Relaxed crystal structures

RaZnPF (P4/nmm), relaxed in r2SCAN:
{"group": "P4/nmm", "origin": 2, "cell": {"a": 4.203, "c": 9.792}, "sites": [["Ra", "2c", 0.25, 0.25, 0.3273], ["Zn", "2a", 0.75, 0.25, 0], ["P", "2c", 0.25, 0.25, 0.8601], ["F", "2b", 0.75, 0.25, 0.5]]}

CaZnNF (P4/nmm), relaxed in r2SCAN:
{"group": "P4/nmm", "origin": 2, "cell": {"a": 3.571, "c": 7.961}, "sites": [["Ca", "2c", 0.25, 0.25, 0.3245], ["Zn", "2a", 0.75, 0.25, 0], ["N", "2c", 0.25, 0.25, 0.854], ["F", "2b", 0.75, 0.25, 0.5]]}

CaZnNF (R-3m), relaxed in r2SCAN:
{"group": "R-3m", "cell": {"a": 3.534, "c": 28.199}, "sites": [["Ca", "6c", 0, 0, 0.3956], ["Zn", "6c", 0, 0, 0.1948], ["N", "6c", 0, 0, 0.1171], ["F", "6c", 0, 0, 0.3042]]}

MgZnNF (R-3m), relaxed in r2SCAN:
{"group": "R-3m", "cell": {"a": 3.263, "c": 28.208}, "sites": [["Mg", "6c", 0, 0, 0.3968], ["Zn", "6c", 0, 0, 0.1978], ["N", "6c", 0, 0, 0.1112], ["F", "6c", 0, 0, 0.2998]]}

CaZnNCl (P63mc), relaxed in r2SCAN:
{"group": "P6_3mc", "cell": {"a": 3.471, "c": 12.762}, "sites": [["Ca", "2b", "1/3", "2/3", 0.381], ["Zn", "2a", 0, 0, 0.0434], ["N", "2b", "1/3", "2/3", -0.0144], ["Cl", "2a", 0, 0, 0.2322]]}

MgZnNF (P-6m2), relaxed in r2SCAN:
{"group": "P-6m2", "cell": {"a": 3.518, "c": 4.436}, "sites": [["Mg", "1a", 0, 0, 0], ["Zn", "1d", "1/3", "2/3", 0.5], ["N", "1b", 0, 0, 0.5], ["F", "1c", "1/3", "2/3", 0]]}

MgZnNF (Pmc21), relaxed in r2SCAN:
{"group": "Pmc2_1", "cell": {"a": 3.494, "b": 6.439, "c": 5.845}, "sites": [["Zn", "2a", 0, -0.0039, 0.02], ["N", "2a", 0, 0.1682, 0.2679], ["Mg", "2b", 0.5, 0.665, -0.2651], ["F", "2b", 0.5, 0.5712, 0.4261]]}

MgZnNF (P4/mmm), relaxed in r2SCAN:
{"group": "P4/mmm", "cell": {"a": 3.352, "c": 3.841}, "sites": [["Zn", "1a", 0, 0, 0], ["N", "1b", 0, 0, 0.5], ["F", "1c", 0.5, 0.5, 0], ["Mg", "1d", 0.5, 0.5, 0.5]]}

SrZnNF (R-3m), relaxed in r2SCAN:
{"group": "R-3m", "cell": {"a": 3.7, "c": 29.329}, "sites": [["Sr", "6c", 0, 0, 0.3969], ["Zn", "6c", 0, 0, 0.1921], ["N", "6c", 0, 0, 0.1204], ["F", "6c", 0, 0, 0.3054]]}

SrZnNF (P2/c), relaxed in r2SCAN:
{"group": "P2/c", "cell": {"a": 3.77, "b": 8.495, "c": 5.566, "beta": 125.84}, "sites": [["Sr", "2e", 0, 0.1601, 0.25], ["Zn", "2b", 0.5, 0.5, 0], ["N", "2f", 0.5, 0.3581, 0.25], ["F", "2f", 0.5, 0.9559, 0.25]]}

BaZnPF (P4/nmm), relaxed in r2SCAN:
{"group": "P4/nmm", "origin": 2, "cell": {"a": 4.141, "c": 9.501}, "sites": [["Ba", "2c", 0.25, 0.25, 0.3312], ["Zn", "2a", 0.75, 0.25, 0], ["P", "2c", 0.25, 0.25, 0.8532], ["F", "2b", 0.75, 0.25, 0.5]]}
